Relaxed structures from a DFT study of the Si-terminated fluorite CoSi2(111) / 27.8 O atoms per nm² / Si-terminated fluorite CoSi2(111) junction

They can include metastable forms and reference structures, such as a clean host or a free molecule. Learned potentials proposed many of the starting structures, and made any amorphous part.

The stack (Co40O17Si80), relaxed in r2SCAN under constraints:
137
Lattice="6.5102 0 0 -3.2551 9.3966 0 0 0 44" pbc="T T F"
Si 2.17 0 6.5
Si 5.425 1.879 6.5
Si 2.17 3.759 6.5
Si -1.085 5.638 6.5
Si 2.17 7.517 6.5
Co 0 0 7.267
Co 3.255 1.879 7.267
Co 0 3.759 7.267
Co 3.255 5.638 7.267
Co 0 7.517 7.267
Si 4.34 0 8.034
Si 1.085 1.879 8.034
Si 4.34 3.759 8.034
Si 1.085 5.638 8.034
Si -2.17 7.517 8.034
Si 0 0 9.569
Si 3.255 1.879 9.569
Si 0 3.759 9.569
Si 3.255 5.638 9.569
Si 0 7.517 9.569
Co 4.34 0 10.336
Co 1.085 1.879 10.336
Co 4.34 3.759 10.336
Co 1.085 5.638 10.336
Co -2.17 7.517 10.336
Si 2.17 0 11.103
Si 5.425 1.879 11.103
Si 2.17 3.759 11.103
Si -1.085 5.638 11.103
Si 2.17 7.517 11.103
Si -2.158 7.52 12.543
Si 4.355 0.009 12.576
Si 1.078 1.883 12.581
Si 4.324 3.736 12.573
Si 1.083 5.626 12.569
Co 2.193 0.03 13.429
Co -1.093 5.607 13.423
Co 2.171 7.519 13.431
Co 5.433 1.864 13.464
Co 2.136 3.749 13.455
Si 0.012 7.516 14.283
Si 0.004 0.001 14.369
Si 3.254 1.861 14.393
Si 3.25 5.633 14.41
Si -0.015 3.757 14.544
Co -2.148 7.523 14.788
Co 1.071 1.88 14.94
Co 4.315 3.737 14.867
Co 1.072 5.661 14.871
Co 1.112 9.359 14.929
Si -1.089 5.664 15.824
Si -1.078 9.371 15.771
Si 2.165 3.795 15.907
Si 2.243 7.478 15.924
Si 5.364 1.863 15.961
O -1.419 5.799 17.42
O 1.988 3.968 17.529
O 2.794 7.342 17.496
O 5.191 1.79 17.609
Si 4.002 6.603 18.316
O 3.213 0.332 18.692
Si 4.27 1.56 18.912
Si 2.51 4.127 19.043
O -1.644 7.643 19.193
O 3.313 5.515 19.285
O 3.482 2.885 19.359
Si -0.944 8.951 19.795
O 1.252 4.165 20.074
O 5.152 1.16 20.2
O 1.134 0.534 20.278
O -0.037 8.665 21.093
Si -0.186 0.686 21.151
O 1.041 6.423 21.497
Si 1.241 4.824 21.554
O 2.611 8.635 21.916
O 2.704 4.506 22.201
Si 0.86 7.884 22.186
O 0.121 1.666 22.363
O 0.082 4.2 22.498
Si -0.09 2.861 23.477
Si 2.966 8.359 23.708
Si 3.098 4.647 23.786
Co 0.852 8.274 24.364
Co 4.289 2.724 24.462
Co 4.116 6.575 24.5
Si -1.299 8.487 24.802
Si 1.906 2.814 24.906
Si 5.237 0.753 24.998
Si 1.929 6.423 25.017
Si -1.375 4.638 25.075
Co 2.97 0.888 25.794
Co -0.245 6.406 25.864
Si 0.734 0.831 26.593
Si 4.122 2.823 26.705
Si 0.843 4.538 26.674
Si 3.965 6.505 26.725
Si 0.873 8.368 26.674
Co 1.893 2.68 27.233
Co -1.361 8.397 27.234
Co 5.113 0.879 27.329
Co -1.339 4.679 27.375
Co 1.836 6.447 27.361
Si 2.961 0.86 28.204
Si -0.266 2.739 28.168
Si 2.969 4.586 28.163
Si -0.305 6.538 28.223
Si 2.968 8.373 28.153
Si 5.144 0.855 29.674
Si 1.889 2.735 29.674
Si -1.366 4.614 29.674
Si 1.889 6.493 29.674
Si -1.366 8.373 29.674
Co 2.974 0.855 30.441
Co -0.281 2.735 30.441
Co 2.974 4.614 30.441
Co -0.281 6.493 30.441
Co 2.974 8.373 30.441
Si 0.804 0.855 31.209
Si 4.059 2.735 31.209
Si 0.804 4.614 31.209
Si 4.059 6.493 31.209
Si 0.804 8.373 31.209
Si 2.974 0.855 32.743
Si -0.281 2.735 32.743
Si 2.974 4.614 32.743
Si -0.281 6.493 32.743
Si 2.974 8.373 32.743
Co 0.804 0.855 33.51
Co 4.059 2.735 33.51
Co 0.804 4.614 33.51
Co 4.059 6.493 33.51
Co 0.804 8.373 33.51
Si 5.144 0.855 34.278
Si 1.889 2.735 34.278
Si -1.366 4.614 34.278
Si 1.889 6.493 34.278
Si -1.366 8.373 34.278

The stack (Co41O17Si82), relaxed in r2SCAN under constraints:
140
Lattice="6.5102 0 0 -3.2551 9.3966 0 0 0 44" pbc="T T F"
Si 2.17 0 6.5
Si 5.425 1.879 6.5
Si 2.17 3.759 6.5
Si -1.085 5.638 6.5
Si 2.17 7.517 6.5
Co 0 0 7.267
Co 3.255 1.879 7.267
Co 0 3.759 7.267
Co 3.255 5.638 7.267
Co 0 7.517 7.267
Si 4.34 0 8.034
Si 1.085 1.879 8.034
Si 4.34 3.759 8.034
Si 1.085 5.638 8.034
Si -2.17 7.517 8.034
Si 0 0 9.569
Si 3.255 1.879 9.569
Si 0 3.759 9.569
Si 3.255 5.638 9.569
Si 0 7.517 9.569
Co 4.34 0 10.336
Co 1.085 1.879 10.336
Co 4.34 3.759 10.336
Co 1.085 5.638 10.336
Co -2.17 7.517 10.336
Si 2.17 0 11.103
Si 5.425 1.879 11.103
Si 2.17 3.759 11.103
Si -1.085 5.638 11.103
Si 2.17 7.517 11.103
Si -2.158 7.517 12.54
Si 4.354 0.011 12.573
Si 1.079 1.887 12.582
Si 4.325 3.737 12.578
Si 1.085 5.623 12.57
Co 2.189 0.032 13.426
Co -1.088 5.602 13.426
Co 2.168 7.515 13.426
Co 5.433 1.869 13.467
Co 2.144 3.751 13.459
Si 0.008 7.509 14.274
Si 0.002 0.004 14.383
Si 3.254 1.866 14.377
Si 3.253 5.632 14.416
Si -0.01 3.76 14.578
Co -2.153 7.524 14.773
Co 1.075 1.885 14.938
Co 4.32 3.742 14.885
Co 1.077 5.657 14.876
Co 1.104 9.352 14.91
Si -1.08 5.691 15.836
Si -1.079 9.37 15.77
Si 5.354 1.85 15.939
Si 2.179 3.791 15.942
Si 2.23 7.475 15.911
O -1.347 5.954 17.426
O 2.758 7.332 17.477
O 5.161 1.691 17.553
O 2.047 3.921 17.574
Si 4.011 6.689 18.312
Si 4.472 1.562 19.005
O 3.449 0.291 19.1
Si 2.649 4.103 19.063
O -1.772 7.863 19.143
O 3.41 5.522 19.246
O 3.669 2.902 19.367
Si -0.828 8.829 20.024
O 5.676 1.419 20.055
O 1.462 4.072 20.175
O 1.462 0.422 20.865
O 0.01 7.927 21.081
Si -0.071 0.728 21.279
O 1.956 6.24 21.594
Si 1.51 4.681 21.671
O 2.403 8.768 21.661
Si 1.292 7.654 22.082
O 0.059 4.705 22.41
O 2.59 3.798 22.53
O -0.058 1.725 22.551
Si -1.385 7.404 23.418
Si -0.224 5.262 23.957
Si 2.881 3.593 24.144
Si -0.192 1.723 24.187
Si 2.933 7.369 24.219
Co 0.737 7.47 24.382
Co 4.11 5.542 24.732
Co 4.063 1.649 24.894
Co -2.242 9.1 24.886
Co 0.776 3.607 25.194
Si 5.06 3.569 25.391
Si 2.057 9.244 25.449
Si 1.91 1.711 25.5
Si 1.907 5.52 25.498
Si -1.203 7.234 25.736
Co -0.112 9.177 26.371
Si 4.282 1.757 27.135
Si 4.236 5.426 27.083
Si 1.007 7.255 27.147
Si -2.364 9.179 27.167
Si 1.089 3.5 27.338
Co -1.114 3.588 27.754
Co 2.108 5.439 27.841
Co 2.008 9.179 27.794
Co 2.122 1.588 27.866
Co -1.154 7.334 27.892
Si -0.102 1.649 28.65
Si 3.221 3.548 28.653
Si -0.082 5.443 28.681
Si 3.168 7.325 28.669
Si -0.075 9.161 28.753
Si 2.091 1.665 30.184
Si -1.164 3.544 30.184
Si 2.091 5.424 30.184
Si -1.164 7.303 30.184
Si 2.091 9.182 30.184
Co -0.079 1.665 30.952
Co 3.176 3.544 30.952
Co -0.079 5.424 30.952
Co 3.176 7.303 30.952
Co -0.079 9.182 30.952
Si 4.261 1.665 31.719
Si 1.006 3.544 31.719
Si 4.261 5.424 31.719
Si 1.006 7.303 31.719
Si -2.249 9.182 31.719
Si -0.079 1.665 33.253
Si 3.176 3.544 33.253
Si -0.079 5.424 33.253
Si 3.176 7.303 33.253
Si -0.079 9.182 33.253
Co 4.261 1.665 34.02
Co 1.006 3.544 34.02
Co 4.261 5.424 34.02
Co 1.006 7.303 34.02
Co -2.249 9.182 34.02
Si 2.091 1.665 34.788
Si -1.164 3.544 34.788
Si 2.091 5.424 34.788
Si -1.164 7.303 34.788
Si 2.091 9.182 34.788

The stack (Co41O17Si82), relaxed in r2SCAN under constraints:
140
Lattice="6.5102 0 0 -3.2551 9.3966 0 0 0 44" pbc="T T F"
Si 2.17 0 6.5
Si 5.425 1.879 6.5
Si 2.17 3.759 6.5
Si -1.085 5.638 6.5
Si 2.17 7.517 6.5
Co 0 0 7.267
Co 3.255 1.879 7.267
Co 0 3.759 7.267
Co 3.255 5.638 7.267
Co 0 7.517 7.267
Si 4.34 0 8.034
Si 1.085 1.879 8.034
Si 4.34 3.759 8.034
Si 1.085 5.638 8.034
Si -2.17 7.517 8.034
Si 0 0 9.569
Si 3.255 1.879 9.569
Si 0 3.759 9.569
Si 3.255 5.638 9.569
Si 0 7.517 9.569
Co 4.34 0 10.336
Co 1.085 1.879 10.336
Co 4.34 3.759 10.336
Co 1.085 5.638 10.336
Co -2.17 7.517 10.336
Si 2.17 0 11.103
Si 5.425 1.879 11.103
Si 2.17 3.759 11.103
Si -1.085 5.638 11.103
Si 2.17 7.517 11.103
Si -2.159 7.514 12.54
Si 4.354 0.011 12.57
Si 1.082 1.89 12.583
Si 4.326 3.738 12.579
Si 1.082 5.62 12.574
Co 2.185 0.033 13.422
Co -1.088 5.6 13.43
Co 2.163 7.509 13.427
Co 5.441 1.872 13.466
Co 2.144 3.754 13.459
Si 0.004 7.507 14.285
Si 0.008 0.011 14.385
Si 3.255 1.871 14.369
Si 3.245 5.626 14.408
Si -0.007 3.757 14.585
Co -2.158 7.524 14.772
Co 1.092 1.894 14.947
Co 4.317 3.737 14.889
Co 1.071 5.649 14.892
Co 1.101 9.36 14.894
Si -1.101 5.68 15.829
Si -1.077 9.368 15.765
Si 5.384 1.849 15.909
Si 2.199 7.489 15.872
Si 2.187 3.819 16.031
O -1.471 5.856 17.41
O 2.676 7.353 17.448
O 5.313 1.66 17.526
O 2.124 3.99 17.688
Si 3.971 6.758 18.245
O -1.703 8.015 18.809
Si 4.543 1.7 18.938
O 3.255 0.689 18.951
Si 2.829 4.209 19.146
O 4.066 3.194 19.252
O 3.376 5.73 19.342
Si -0.812 8.946 19.791
O 5.612 1.33 20.074
O 1.871 3.913 20.437
O 0.669 6.156 20.602
O 1.364 0.202 20.82
O 2.258 8.248 20.864
Si 0.723 7.714 21.021
Si 6.278 0.27 21.071
Si 1.297 4.974 21.52
O 0.115 4.352 22.45
O 2.441 5.623 22.496
O 6.037 0.756 22.579
O 0.272 7.695 22.595
Si -0.457 8.271 23.916
Si -0.313 3.885 23.959
Si 3.057 5.907 24.003
Si 3.027 2.224 24.065
Si 6.211 0.444 24.171
Co -2.437 7.832 24.847
Co 4.179 4.064 24.901
Co 0.895 2.358 25.006
Co 3.993 0.368 25.071
Si 1.887 4.335 25.486
Si 1.972 7.92 25.542
Si 1.766 0.403 25.561
Si 5.234 2.195 25.611
Si -1.419 5.946 25.576
Co -0.209 7.734 26.263
Co 3.003 2.319 26.463
Si 4.143 4.246 27.219
Si 0.866 5.941 27.248
Si -2.534 7.912 27.175
Si 4.152 0.39 27.305
Si 0.721 2.282 27.254
Co 1.922 0.384 27.859
Co 1.936 4.114 27.877
Co -1.312 6.123 27.91
Co 1.836 7.863 27.901
Co 5.103 2.303 27.968
Si 6.242 0.372 28.715
Si -0.262 4.178 28.731
Si 3.009 6.025 28.725
Si 2.954 2.268 28.812
Si -0.274 7.942 28.797
Si 1.91 0.393 30.253
Si 5.165 2.273 30.253
Si 1.91 4.152 30.253
Si -1.345 6.031 30.253
Si 1.91 7.91 30.253
Co 6.25 0.393 31.02
Co 2.995 2.273 31.02
Co -0.26 4.152 31.02
Co 2.995 6.031 31.02
Co -0.26 7.91 31.02
Si 4.08 0.393 31.787
Si 0.825 2.273 31.787
Si 4.08 4.152 31.787
Si 0.825 6.031 31.787
Si -2.43 7.91 31.787
Si 6.25 0.393 33.322
Si 2.995 2.273 33.322
Si -0.26 4.152 33.322
Si 2.995 6.031 33.322
Si -0.26 7.91 33.322
Co 4.08 0.393 34.089
Co 0.825 2.273 34.089
Co 4.08 4.152 34.089
Co 0.825 6.031 34.089
Co -2.43 7.91 34.089
Si 1.91 0.393 34.856
Si 5.165 2.273 34.856
Si 1.91 4.152 34.856
Si -1.345 6.031 34.856
Si 1.91 7.91 34.856

The stack (Co41O17Si82), relaxed in r2SCAN under constraints:
140
Lattice="6.5102 0 0 -3.2551 9.3966 0 0 0 44" pbc="T T F"
Si 2.17 0 6.5
Si 5.425 1.879 6.5
Si 2.17 3.759 6.5
Si -1.085 5.638 6.5
Si 2.17 7.517 6.5
Co 0 0 7.267
Co 3.255 1.879 7.267
Co 0 3.759 7.267
Co 3.255 5.638 7.267
Co 0 7.517 7.267
Si 4.34 0 8.034
Si 1.085 1.879 8.034
Si 4.34 3.759 8.034
Si 1.085 5.638 8.034
Si -2.17 7.517 8.034
Si 0 0 9.569
Si 3.255 1.879 9.569
Si 0 3.759 9.569
Si 3.255 5.638 9.569
Si 0 7.517 9.569
Co 4.34 0 10.336
Co 1.085 1.879 10.336
Co 4.34 3.759 10.336
Co 1.085 5.638 10.336
Co -2.17 7.517 10.336
Si 2.17 0 11.103
Si 5.425 1.879 11.103
Si 2.17 3.759 11.103
Si -1.085 5.638 11.103
Si 2.17 7.517 11.103
Si -2.158 7.519 12.54
Si 4.353 0.01 12.575
Si 1.077 1.885 12.583
Si 4.325 3.736 12.577
Si 1.085 5.624 12.568
Co 2.19 0.033 13.429
Co -1.089 5.603 13.423
Co 2.169 7.518 13.425
Co 5.432 1.866 13.468
Co 2.141 3.749 13.457
Si 0.009 7.511 14.271
Si 0.001 0.002 14.39
Si 3.252 1.864 14.381
Si 3.253 5.633 14.414
Si -0.013 3.761 14.562
Co -2.151 7.524 14.774
Co 1.071 1.884 14.942
Co 4.316 3.743 14.88
Co 1.079 5.66 14.867
Co 1.106 9.349 14.919
Si -1.073 5.684 15.827
Si -1.079 9.368 15.774
Si 5.345 1.859 15.944
Si 2.168 3.798 15.935
Si 2.248 7.465 15.93
O -1.319 5.93 17.417
O 2.796 7.307 17.491
O 5.115 1.724 17.553
O 1.994 3.959 17.558
Si 4.046 6.65 18.326
Si 4.431 1.565 19.009
O 3.527 0.211 19.123
Si 2.585 4.105 19.056
O 3.448 5.463 19.236
O -1.71 7.792 19.172
O 3.5 2.823 19.359
Si -0.803 8.802 20.046
O 5.651 1.563 20.055
O 1.387 4.188 20.154
O 1.447 0.472 20.726
Si -0.05 0.811 21.21
O -0.031 7.983 21.209
O 1.996 6.371 21.529
Si 1.504 4.832 21.634
O 2.383 8.89 21.615
Si 1.326 7.748 22.111
O 2.59 3.921 22.449
O 0.071 4.938 22.421
O 0.09 1.786 22.497
Si 3.419 7.563 23.946
Si -0.443 9.27 23.884
Si 3.001 3.723 24.032
Si -0.154 5.454 23.988
Si -0.216 1.906 24.089
Co 1.104 7.592 24.48
Co 4.054 1.741 24.764
Co 4.202 5.631 24.82
Co 0.838 3.648 25.089
Si 5.487 0.003 25.333
Si 5.132 3.67 25.376
Si 1.984 5.54 25.362
Si -1.058 7.389 25.362
Si 1.957 1.811 25.472
Co 3.117 7.414 26.285
Co -0.07 9.279 26.254
Si 4.325 1.852 27.04
Si 4.323 5.454 27.079
Si 0.965 7.34 27.076
Si -2.281 9.344 27.115
Si 1.125 3.649 27.252
Co -1.193 7.45 27.692
Co 2.078 9.276 27.689
Co 2.167 1.704 27.788
Co -1.061 3.641 27.759
Co 2.157 5.574 27.797
Si -0.049 1.746 28.603
Si 3.252 3.645 28.586
Si -0.056 5.555 28.587
Si 3.213 7.445 28.667
Si -0.034 9.254 28.666
Si 2.125 1.77 30.111
Si -1.13 3.649 30.111
Si 2.125 5.528 30.111
Si -1.13 7.408 30.111
Si 2.125 9.287 30.111
Co -0.045 1.77 30.879
Co 3.21 3.649 30.879
Co -0.045 5.528 30.879
Co 3.21 7.408 30.879
Co -0.045 9.287 30.879
Si 4.295 1.77 31.646
Si 1.04 3.649 31.646
Si 4.295 5.528 31.646
Si 1.04 7.408 31.646
Si -2.216 9.287 31.646
Si -0.045 1.77 33.18
Si 3.21 3.649 33.18
Si -0.045 5.528 33.18
Si 3.21 7.408 33.18
Si -0.045 9.287 33.18
Co 4.295 1.77 33.947
Co 1.04 3.649 33.947
Co 4.295 5.528 33.947
Co 1.04 7.408 33.947
Co -2.216 9.287 33.947
Si 2.125 1.77 34.715
Si -1.13 3.649 34.715
Si 2.125 5.528 34.715
Si -1.13 7.408 34.715
Si 2.125 9.287 34.715

The stack (Co40O17Si80), relaxed in r2SCAN under constraints:
137
Lattice="6.5102 0 0 -3.2551 9.3966 0 0 0 44" pbc="T T F"
Si 2.17 0 6.5
Si 5.425 1.879 6.5
Si 2.17 3.759 6.5
Si -1.085 5.638 6.5
Si 2.17 7.517 6.5
Co 0 0 7.267
Co 3.255 1.879 7.267
Co 0 3.759 7.267
Co 3.255 5.638 7.267
Co 0 7.517 7.267
Si 4.34 0 8.034
Si 1.085 1.879 8.034
Si 4.34 3.759 8.034
Si 1.085 5.638 8.034
Si -2.17 7.517 8.034
Si 0 0 9.569
Si 3.255 1.879 9.569
Si 0 3.759 9.569
Si 3.255 5.638 9.569
Si 0 7.517 9.569
Co 4.34 0 10.336
Co 1.085 1.879 10.336
Co 4.34 3.759 10.336
Co 1.085 5.638 10.336
Co -2.17 7.517 10.336
Si 2.17 0 11.103
Si 5.425 1.879 11.103
Si 2.17 3.759 11.103
Si -1.085 5.638 11.103
Si 2.17 7.517 11.103
Si -2.158 7.521 12.543
Si 4.355 0.01 12.577
Si 1.078 1.881 12.582
Si 4.323 3.733 12.573
Si 1.083 5.627 12.567
Co 2.194 0.031 13.432
Co -1.096 5.606 13.421
Co 2.171 7.522 13.43
Co 5.435 1.862 13.466
Co 2.135 3.748 13.454
Si 0.011 7.518 14.282
Si 0.005 0.002 14.38
Si 3.254 1.859 14.393
Si 3.249 5.633 14.407
Si -0.017 3.757 14.547
Co -2.147 7.522 14.785
Co 1.072 1.882 14.945
Co 4.313 3.733 14.866
Co 1.07 5.665 14.861
Co 1.113 9.358 14.933
Si -1.088 5.662 15.819
Si -1.076 9.368 15.779
Si 2.164 3.803 15.907
Si 2.247 7.475 15.929
Si 5.362 1.862 15.978
O -1.432 5.762 17.408
O 1.961 4.041 17.513
O 2.81 7.34 17.491
O 5.205 1.778 17.62
Si 4.021 6.602 18.315
O 3.328 0.288 18.807
Si 4.306 1.585 18.953
Si 2.504 4.155 19.027
O -1.579 7.632 19.139
O 3.442 2.888 19.294
O 3.324 5.527 19.293
Si -0.92 8.915 19.842
O 1.269 4.175 20.075
O 1.118 0.505 20.214
O 5.22 1.393 20.265
Si 6.278 0.505 21.069
O -0.163 8.581 21.216
O 2.448 8.437 21.426
Si 1.227 4.762 21.578
O 0.87 6.317 21.633
Si 1.029 7.88 22.116
O 2.687 4.534 22.266
O 0.134 3.915 22.428
O 0.104 1.299 22.469
Si -0.367 2.655 23.323
Si 3.273 0.841 23.827
Si 3.099 4.527 23.846
Co 0.988 0.86 24.319
Co 0.987 8.326 24.392
Co 4.308 2.723 24.48
Co 4.138 6.508 24.554
Si 2.054 2.694 25.121
Si 2.015 6.451 25.095
Si -1.159 8.401 25.074
Si 5.335 0.775 25.222
Si -1.324 4.633 25.168
Co -0.126 6.404 25.919
Si 0.983 0.792 26.641
Si 0.978 4.522 26.745
Si 0.995 8.421 26.731
Si 4.231 2.699 26.753
Si 4.085 6.468 26.772
Co 2.032 2.69 27.412
Co -1.208 4.633 27.444
Co 1.949 6.449 27.429
Co -1.198 8.295 27.413
Co 5.337 0.848 27.497
Si 3.115 0.814 28.226
Si 3.119 4.577 28.243
Si 3.129 8.332 28.24
Si -0.124 2.725 28.257
Si -0.155 6.471 28.32
Si 5.296 0.821 29.771
Si 2.04 2.7 29.771
Si -1.215 4.58 29.771
Si 2.04 6.459 29.771
Si -1.215 8.338 29.771
Co 3.125 0.821 30.538
Co -0.13 2.7 30.538
Co 3.125 4.58 30.538
Co -0.13 6.459 30.538
Co 3.125 8.338 30.538
Si 0.955 0.821 31.306
Si 4.21 2.7 31.306
Si 0.955 4.58 31.306
Si 4.21 6.459 31.306
Si 0.955 8.338 31.306
Si 3.125 0.821 32.84
Si -0.13 2.7 32.84
Si 3.125 4.58 32.84
Si -0.13 6.459 32.84
Si 3.125 8.338 32.84
Co 0.955 0.821 33.607
Co 4.21 2.7 33.607
Co 0.955 4.58 33.607
Co 4.21 6.459 33.607
Co 0.955 8.338 33.607
Si 5.296 0.821 34.374
Si 2.04 2.7 34.374
Si -1.215 4.58 34.374
Si 2.04 6.459 34.374
Si -1.215 8.338 34.374

The stack (Co42O17Si84), relaxed in r2SCAN under constraints:
143
Lattice="6.5102 0 0 -3.2551 9.3966 0 0 0 44" pbc="T T F"
Si 2.17 0 6.5
Si 5.425 1.879 6.5
Si 2.17 3.759 6.5
Si -1.085 5.638 6.5
Si 2.17 7.517 6.5
Co 0 0 7.267
Co 3.255 1.879 7.267
Co 0 3.759 7.267
Co 3.255 5.638 7.267
Co 0 7.517 7.267
Si 4.34 0 8.034
Si 1.085 1.879 8.034
Si 4.34 3.759 8.034
Si 1.085 5.638 8.034
Si -2.17 7.517 8.034
Si 0 0 9.569
Si 3.255 1.879 9.569
Si 0 3.759 9.569
Si 3.255 5.638 9.569
Si 0 7.517 9.569
Co 4.34 0 10.336
Co 1.085 1.879 10.336
Co 4.34 3.759 10.336
Co 1.085 5.638 10.336
Co -2.17 7.517 10.336
Si 2.17 0 11.103
Si 5.425 1.879 11.103
Si 2.17 3.759 11.103
Si -1.085 5.638 11.103
Si 2.17 7.517 11.103
Si 1.092 1.886 12.544
Si 4.328 3.774 12.562
Si 1.083 5.63 12.558
Si -2.168 7.495 12.578
Si 1.093 9.381 12.561
Co 5.41 1.865 13.442
Co 2.169 3.753 13.48
Co -1.122 5.65 13.504
Co 2.173 7.522 13.466
Co -1.042 9.363 13.472
Si 0.019 0.005 14.091
Si 3.253 1.876 14.188
Si -0.006 3.761 14.299
Si -0.015 7.492 14.327
Si 3.261 5.642 14.389
Co 1.102 1.89 14.83
Co 1.085 5.627 14.847
Co 4.336 3.737 14.893
Co -2.203 7.537 14.982
Co 1.113 9.366 14.971
Si 5.28 1.921 15.807
Si -0.975 9.37 15.829
Si 2.214 3.796 15.896
Si -1.044 5.655 15.922
Si 2.049 7.427 15.882
Co 0.186 0.307 16.412
Si 0.983 2.216 17.399
O 2.028 7.216 17.557
O -0.169 3.294 17.877
Si 3.169 8.326 17.961
Si -0.808 4.774 18.106
O 1.785 1.95 18.811
O 4.25 4.476 18.794
O -2.549 7.745 19.234
O 0.071 5.514 19.292
Si 1.863 2.322 20.389
Si 3.928 4.356 20.382
O 3.344 2.892 20.702
O 3.032 5.679 20.715
Si 3.402 7.256 20.68
Si 0.161 4.976 20.84
O 0.955 3.572 20.852
O 2.052 8.059 21.011
O 1.526 0.989 21.235
O -1.306 4.524 21.327
O -2.035 7.736 21.768
O 0.555 6.144 21.876
Si 1.106 7.617 22.253
Si -1.448 9.168 22.264
O 0.118 8.871 22.379
O 1.234 0.151 23.714
O 1.867 7.504 23.673
Si 4.791 1.954 25.2
Si 1.543 0.121 25.332
Si 1.586 7.627 25.298
Si 1.565 3.849 25.427
Si -1.698 5.694 25.454
Co 3.737 0.139 26.131
Co 3.749 3.788 26.108
Co 0.495 5.754 26.073
Co 0.382 2.01 26.156
Co 3.773 7.566 26.16
Si 5.93 0.026 26.69
Si 2.553 1.961 26.721
Si -0.589 3.93 26.793
Si 2.641 5.716 26.793
Si -0.572 7.624 26.755
Co 4.803 1.968 27.639
Si 0.575 1.969 28.408
Si 3.676 3.932 28.389
Si 0.451 5.722 28.366
Si 3.694 7.622 28.401
Si 0.416 9.39 28.386
Co 5.874 0.141 29.067
Co 2.718 1.964 29.093
Co -0.638 3.798 29.098
Co 2.6 5.756 29.126
Co -0.654 7.57 29.125
Si 1.546 0.094 29.881
Si 1.549 3.839 29.881
Si -1.717 5.698 29.882
Si 1.541 7.635 29.887
Si 4.827 1.968 29.985
Si 5.891 0.09 31.422
Si 2.636 1.969 31.422
Si -0.619 3.848 31.422
Si 2.636 5.728 31.422
Si -0.619 7.607 31.422
Co 1.551 0.09 32.189
Co 4.806 1.969 32.189
Co 1.551 3.848 32.189
Co -1.704 5.728 32.189
Co 1.551 7.607 32.189
Si 3.721 0.09 32.957
Si 0.466 1.969 32.957
Si 3.721 3.848 32.957
Si 0.466 5.728 32.957
Si 3.721 7.607 32.957
Si 1.551 0.09 34.491
Si 4.806 1.969 34.491
Si 1.551 3.848 34.491
Si -1.704 5.728 34.491
Si 1.551 7.607 34.491
Co 3.721 0.09 35.258
Co 0.466 1.969 35.258
Co 3.721 3.848 35.258
Co 0.466 5.728 35.258
Co 3.721 7.607 35.258
Si 5.891 0.09 36.026
Si 2.636 1.969 36.026
Si -0.619 3.848 36.026
Si 2.636 5.728 36.026
Si -0.619 7.607 36.026
